Relaxed structures: Pm-3m ScPt3(100) on Fm-3m RbF(100)

5 cells of ScPt3(100) on 5 of RbF(100), with [01-2] along [01-3]; the film is strained by −0.5% and −0.5% in the plane and +0.8% along its normal. The learned potential PET-MAD placed the film on the substrate, for up to three pairs of terminations. DFT then relaxed up to 6 Å on each side of the interface, with the rest of the substrate held and the rest of the film rigid, and the same atoms of each slab alone.

The interface (35 F, 45 Pt, 35 Rb and 15 Sc atoms), relaxed in r2SCAN+rVV10:
130
Lattice="3.9514 7.9028 0 -7.9028 3.9514 0 0 0 43.2" pbc="T T F"
Rb 0 0.001 6.522
Rb -3.951 3.952 6.522
Rb 0 3.952 6.522
Rb -3.951 7.904 6.522
Rb 0 7.904 6.522
F -1.976 1.975 6.575
F -5.927 5.926 6.575
F -1.976 5.927 6.575
F 1.975 5.926 6.575
F -1.976 9.878 6.575
F 0.001 0.005 9.297
Rb -1.966 1.984 9.327
F -3.951 3.956 9.297
F 0.001 3.956 9.297
Rb -5.917 5.936 9.327
Rb -1.966 5.936 9.327
Rb 1.985 5.936 9.327
F -3.951 7.907 9.297
F 0.001 7.907 9.297
Rb -1.966 9.887 9.327
Rb 0 0 12.122
F -1.976 1.976 12.122
Rb -3.951 3.951 12.122
Rb 0 3.951 12.122
F -5.927 5.927 12.122
F -1.976 5.927 12.122
F 1.976 5.927 12.122
Rb -3.951 7.903 12.122
Rb 0 7.903 12.122
F -1.976 9.879 12.122
F 0 0 14.916
Rb -1.976 1.976 14.916
F -3.951 3.951 14.916
F 0 3.951 14.916
Rb -5.927 5.927 14.916
Rb -1.976 5.927 14.916
Rb 1.976 5.927 14.916
F -3.951 7.903 14.916
F 0 7.903 14.916
Rb -1.976 9.879 14.916
Rb 0 0 17.71
F -1.976 1.976 17.71
Rb -3.951 3.951 17.71
Rb 0 3.951 17.71
F -5.927 5.927 17.71
F -1.976 5.927 17.71
F 1.976 5.927 17.71
Rb -3.951 7.903 17.71
Rb 0 7.903 17.71
F -1.976 9.879 17.71
Rb 1.902 5.909 20.421
F -0.005 3.829 20.474
Rb -1.924 5.88 20.454
Rb -5.893 5.96 20.494
F -3.932 7.895 20.468
F -0.005 7.99 20.544
Rb -1.993 9.842 20.469
Rb -1.974 1.966 20.552
F -7.849 3.976 20.554
F -4.031 3.902 20.719
F 1.945 5.815 22.962
F -1.996 5.894 23.007
Rb -3.784 7.916 23.343
Rb -3.895 11.352 23.387
Rb -0.06 4.01 23.589
Rb 0.092 7.775 23.603
Rb -4.089 4.338 23.753
F -2.048 9.686 24.359
F -1.163 1.425 24.487
F -5.719 6.718 24.568
Sc -2.342 9.617 26.42
Sc -0.944 1.096 26.484
Sc -5.592 7.189 26.549
Pt 2.769 6.136 26.821
Pt -2.798 6.88 26.842
Pt -0.452 3.806 26.906
Pt -6.019 4.416 26.879
Sc -0.029 6.509 26.949
Pt 0.319 9.272 26.908
Sc -3.205 4.126 27.003
Pt 0.735 2.146 28.748
Pt -3.992 8.476 28.747
Pt -2.003 2.524 28.823
Pt -4.821 2.93 28.849
Pt 1.18 4.906 28.802
Pt -4.433 5.738 28.791
Pt 1.56 7.692 28.808
Pt -1.256 8.096 28.822
Pt -3.622 11.23 28.811
Pt -1.634 5.33 28.87
Sc -0.833 0.961 30.792
Pt -0.432 3.722 30.798
Sc -3.225 4.13 30.792
Pt -5.996 4.531 30.793
Pt 2.725 6.096 30.792
Sc -0.035 6.504 30.788
Pt -2.829 6.907 30.799
Sc -5.58 7.29 30.778
Pt 0.343 9.266 30.802
Sc -2.44 9.66 30.794
Pt 0.738 2.152 32.774
Pt -2.028 2.547 32.775
Pt -4.794 2.943 32.774
Pt 1.133 4.918 32.775
Pt -1.633 5.313 32.774
Pt -4.399 5.709 32.775
Pt 1.528 7.684 32.774
Pt -1.238 8.079 32.775
Pt -4.004 8.475 32.774
Pt -3.609 11.241 32.775
Pt -0.448 3.732 34.749
Pt -5.98 4.523 34.749
Pt 2.713 6.103 34.749
Pt -2.819 6.894 34.749
Pt 0.342 9.264 34.749
Sc -0.841 0.968 34.809
Sc -3.212 4.129 34.809
Sc -0.05 6.5 34.809
Sc -5.582 7.29 34.809
Sc -2.421 9.661 34.809
Pt 0.739 2.151 36.678
Pt -2.027 2.547 36.679
Pt -4.793 2.942 36.678
Pt 1.134 4.918 36.679
Pt -1.632 5.312 36.678
Pt -4.398 5.708 36.679
Pt 1.53 7.683 36.678
Pt -1.236 8.079 36.679
Pt -4.003 8.473 36.678
Pt -3.607 11.24 36.679

The strained slab of Pm-3m ScPt3(100) alone (45 Pt and 15 Sc atoms), relaxed in r2SCAN+rVV10:
60
Lattice="3.9514 7.9028 0 -7.9028 3.9514 0 0 0 23.04" pbc="T T F"
Sc -0.857 0.962 6.607
Sc -3.227 4.123 6.607
Sc -0.066 6.494 6.607
Sc -5.598 7.284 6.607
Sc -2.437 9.655 6.607
Pt -0.461 3.728 6.671
Pt -5.993 4.518 6.671
Pt 2.7 6.099 6.671
Pt -2.832 6.889 6.671
Pt 0.329 9.26 6.671
Pt 0.724 2.147 8.609
Pt -2.042 2.542 8.609
Pt -4.808 2.938 8.609
Pt 1.119 4.913 8.609
Pt -1.647 5.309 8.609
Pt -4.413 5.704 8.609
Pt 1.514 7.679 8.609
Pt -1.252 8.074 8.609
Pt -4.018 8.47 8.609
Pt -3.623 11.236 8.609
Sc -0.857 0.962 10.59
Pt -0.461 3.728 10.596
Sc -3.227 4.123 10.59
Pt -5.993 4.518 10.596
Pt 2.7 6.099 10.596
Sc -0.066 6.494 10.59
Pt -2.832 6.889 10.596
Sc -5.598 7.284 10.59
Pt 0.329 9.26 10.596
Sc -2.437 9.655 10.59
Pt 0.724 2.147 12.575
Pt -2.042 2.542 12.576
Pt -4.808 2.938 12.575
Pt 1.119 4.913 12.576
Pt -1.647 5.308 12.575
Pt -4.413 5.704 12.576
Pt 1.514 7.679 12.575
Pt -1.252 8.074 12.576
Pt -4.018 8.47 12.575
Pt -3.623 11.236 12.576
Pt -0.462 3.727 14.549
Pt -5.994 4.518 14.549
Pt 2.699 6.098 14.549
Pt -2.833 6.888 14.549
Pt 0.328 9.259 14.549
Sc -0.855 0.963 14.61
Sc -3.225 4.124 14.61
Sc -0.064 6.494 14.61
Sc -5.596 7.285 14.61
Sc -2.435 9.656 14.61
Pt 0.725 2.146 16.478
Pt -2.041 2.542 16.479
Pt -4.807 2.936 16.478
Pt 1.12 4.913 16.479
Pt -1.646 5.307 16.478
Pt -4.412 5.703 16.479
Pt 1.515 7.678 16.478
Pt -1.25 8.074 16.479
Pt -4.016 8.468 16.478
Pt -3.621 11.235 16.479

The interface (35 F, 45 Pt, 35 Rb and 15 Sc atoms), relaxed in r2SCAN+rVV10:
130
Lattice="3.9514 7.9028 0 -7.9028 3.9514 0 0 0 43.2" pbc="T T F"
Rb 0 0.001 6.661
F -1.976 1.975 6.714
Rb -3.951 3.952 6.661
Rb 0 3.952 6.661
F -5.927 5.926 6.714
F -1.976 5.927 6.714
F 1.975 5.926 6.714
Rb -3.951 7.904 6.661
Rb 0 7.904 6.661
F -1.976 9.878 6.714
F 0.001 0.005 9.436
F -3.951 3.956 9.436
F 0.001 3.956 9.436
F -3.951 7.907 9.436
F 0.001 7.907 9.436
Rb -1.966 1.984 9.466
Rb -5.917 5.936 9.466
Rb -1.966 5.936 9.466
Rb 1.985 5.936 9.466
Rb -1.966 9.887 9.466
Rb 0 0 12.261
F -1.976 1.976 12.261
Rb -3.951 3.951 12.261
Rb 0 3.951 12.261
F -5.927 5.927 12.261
F -1.976 5.927 12.261
F 1.976 5.927 12.261
Rb -3.951 7.903 12.261
Rb 0 7.903 12.261
F -1.976 9.879 12.261
F 0 0 15.055
Rb -1.976 1.976 15.055
F -3.951 3.951 15.055
F 0 3.951 15.055
Rb -5.927 5.927 15.055
Rb -1.976 5.927 15.055
Rb 1.976 5.927 15.055
F -3.951 7.903 15.055
F 0 7.903 15.055
Rb -1.976 9.879 15.055
Rb 0 0 17.849
F -1.976 1.976 17.849
Rb -3.951 3.951 17.849
Rb 0 3.951 17.849
F -5.927 5.927 17.849
F -1.976 5.927 17.849
F 1.976 5.927 17.849
Rb -3.951 7.903 17.849
Rb 0 7.903 17.849
F -1.976 9.879 17.849
Rb -1.999 1.988 20.634
Rb -5.936 5.923 20.648
Rb -1.966 5.909 20.634
F -0.003 7.896 20.635
Rb -1.997 9.853 20.645
F 0.035 3.928 20.659
F -7.885 3.982 20.674
F -3.999 3.972 20.665
Rb 1.986 5.941 20.651
F -3.986 7.862 20.674
F -1.958 2.002 23.333
F -2.024 5.917 23.339
F 1.971 5.904 23.391
Rb -0.008 7.906 23.424
F -2.001 9.907 23.36
Rb -3.951 3.926 23.471
Rb -0.037 3.999 23.469
Rb -3.933 7.92 23.492
Rb 3.899 7.894 23.49
F -5.981 5.971 24.186
Pt -6.124 6.141 26.469
Pt -1.012 2.57 26.59
Pt -3.756 2.957 26.638
Pt -6.503 3.338 26.608
Pt 2.178 4.982 26.572
Pt -0.585 5.354 26.61
Pt -3.331 5.736 26.6
Pt 2.559 7.712 26.625
Pt -2.936 8.511 26.627
Pt -0.195 8.114 26.659
Sc 0.229 1.006 28.433
Sc -4.564 7.312 28.425
Pt -2.557 1.385 28.539
Pt 0.617 3.726 28.491
Sc -2.158 4.156 28.47
Pt -4.939 4.579 28.509
Sc 0.995 6.501 28.486
Pt -1.775 6.923 28.534
Sc -1.381 9.703 28.509
Pt -4.146 10.083 28.523
Pt -0.974 2.572 30.5
Pt -3.744 2.977 30.503
Pt -6.515 3.373 30.502
Pt 2.18 4.938 30.499
Pt -0.585 5.332 30.495
Pt -3.355 5.739 30.501
Pt -6.117 6.132 30.502
Pt 2.581 7.712 30.505
Pt -0.19 8.104 30.511
Pt -2.965 8.5 30.506
Sc 0.204 0.993 32.483
Pt -2.56 1.39 32.481
Pt 0.601 3.76 32.481
Sc -2.167 4.154 32.483
Pt -4.931 4.551 32.481
Sc 0.994 6.525 32.483
Pt -1.77 6.922 32.481
Sc -4.538 7.315 32.483
Sc -1.376 9.686 32.483
Pt -4.141 10.083 32.481
Pt -0.978 2.575 34.489
Pt -3.746 2.97 34.489
Pt -6.51 3.366 34.489
Pt 2.183 4.946 34.489
Pt -0.585 5.341 34.489
Pt -3.349 5.736 34.489
Pt -6.117 6.131 34.489
Pt 2.576 7.712 34.489
Pt -0.188 8.107 34.489
Pt -2.956 8.502 34.489
Pt -2.56 1.392 36.448
Pt 0.601 3.763 36.448
Pt -4.931 4.553 36.448
Pt -1.77 6.924 36.448
Pt -4.141 10.085 36.448
Sc 0.205 0.994 36.53
Sc -2.166 4.155 36.53
Sc 0.995 6.526 36.53
Sc -4.537 7.316 36.53
Sc -1.376 9.687 36.53

The strained slab of Pm-3m ScPt3(100) alone (45 Pt and 15 Sc atoms), relaxed in r2SCAN+rVV10:
60
Lattice="3.9514 7.9028 0 -7.9028 3.9514 0 0 0 23.04" pbc="T T F"
Pt -0.985 2.576 6.558
Pt -3.751 2.971 6.558
Pt -6.517 3.366 6.558
Pt 2.176 4.947 6.558
Pt -0.59 5.342 6.558
Pt -3.356 5.737 6.558
Pt -6.122 6.132 6.558
Pt 2.571 7.713 6.558
Pt -0.195 8.108 6.558
Pt -2.961 8.503 6.558
Sc 0.2 0.996 8.417
Sc -2.171 4.157 8.417
Sc 0.99 6.528 8.416
Sc -4.543 7.318 8.416
Sc -1.381 9.688 8.417
Pt -2.566 1.391 8.468
Pt 0.595 3.762 8.468
Pt -4.937 4.552 8.468
Pt -1.776 6.923 8.468
Pt -4.147 10.084 8.468
Pt -0.986 2.576 10.454
Pt -3.752 2.971 10.454
Pt -6.518 3.367 10.454
Pt 2.175 4.947 10.454
Pt -0.591 5.342 10.454
Pt -3.356 5.738 10.454
Pt -6.123 6.133 10.454
Pt 2.57 7.713 10.454
Pt -0.195 8.108 10.454
Pt -2.962 8.504 10.454
Sc 0.199 0.995 12.434
Pt -2.566 1.392 12.433
Pt 0.595 3.763 12.433
Sc -2.172 4.156 12.434
Pt -4.937 4.553 12.433
Sc 0.989 6.527 12.434
Pt -1.775 6.924 12.433
Sc -4.543 7.317 12.434
Sc -1.382 9.688 12.434
Pt -4.146 10.085 12.433
Pt -0.984 2.577 14.44
Pt -3.751 2.973 14.44
Pt -6.516 3.368 14.44
Pt 2.178 4.948 14.44
Pt -0.59 5.343 14.44
Pt -3.355 5.739 14.44
Pt -6.122 6.134 14.44
Pt 2.571 7.714 14.44
Pt -0.193 8.109 14.44
Pt -2.961 8.504 14.44
Pt -2.566 1.394 16.399
Pt 0.595 3.765 16.399
Pt -4.937 4.555 16.399
Pt -1.775 6.926 16.399
Pt -4.146 10.087 16.399
Sc 0.2 0.996 16.481
Sc -2.171 4.157 16.481
Sc 0.99 6.528 16.481
Sc -4.542 7.318 16.481
Sc -1.381 9.689 16.481
